Relaxed structures: Pnma Bi2S3(100) on Pnma Sb2S3(100)

1 cell of Bi2S3(100) on 1 of Sb2S3(100), with [010] along [010]; the film is strained by +1.1% and −3.7% in the plane and +1.4% along its normal. The learned potential PET-MAD placed the film on the substrate, for up to three pairs of terminations. DFT then relaxed up to 6 Å on each side of the interface, with the rest of the substrate held and the rest of the film rigid, and the same atoms of each slab alone.

The strained slab of Pnma Bi2S3(100) alone (16 Bi and 24 S atoms), relaxed in r2SCAN+rVV10:
40
Lattice="3.8389 0 0 0 11.2201 0 0 0 35.84" pbc="T T F"
S 0.978 2.195 6.704
Bi 2.897 0.53 7.49
S 2.897 5.197 7.632
S 0.979 9.776 8.736
Bi 0.978 3.945 8.875
Bi 2.897 7.673 9.532
S 2.899 1.516 9.835
S 0.977 6.224 10.713
Bi 0.982 10.945 11.102
S 2.901 9.095 11.773
S 0.981 3.458 12.561
Bi 2.9 5.28 13.19
S 2.902 0.606 13.596
S 0.983 7.076 14.501
Bi 0.982 1.982 14.826
Bi 2.901 9.277 15.244
S 2.902 4.175 15.575
S 0.983 10.645 16.478
Bi 0.985 5.977 16.89
S 2.902 7.801 17.514
S 0.979 2.187 18.328
Bi 2.9 0.367 18.963
S 2.897 5.04 19.364
S 0.978 9.789 20.271
Bi 0.979 3.666 20.594
Bi 2.898 7.592 21.015
S 2.898 1.474 21.348
S 0.977 6.219 22.242
Bi 0.977 10.891 22.654
S 2.898 9.066 23.285
S 0.984 3.488 24.066
Bi 2.903 5.336 24.737
S 2.9 0.611 25.129
S 0.985 7.125 26.008
Bi 0.981 2.066 26.308
Bi 2.902 9.555 26.959
S 2.901 4.166 27.103
S 0.983 10.807 28.203
Bi 0.985 6.14 28.355
S 2.903 7.803 29.136
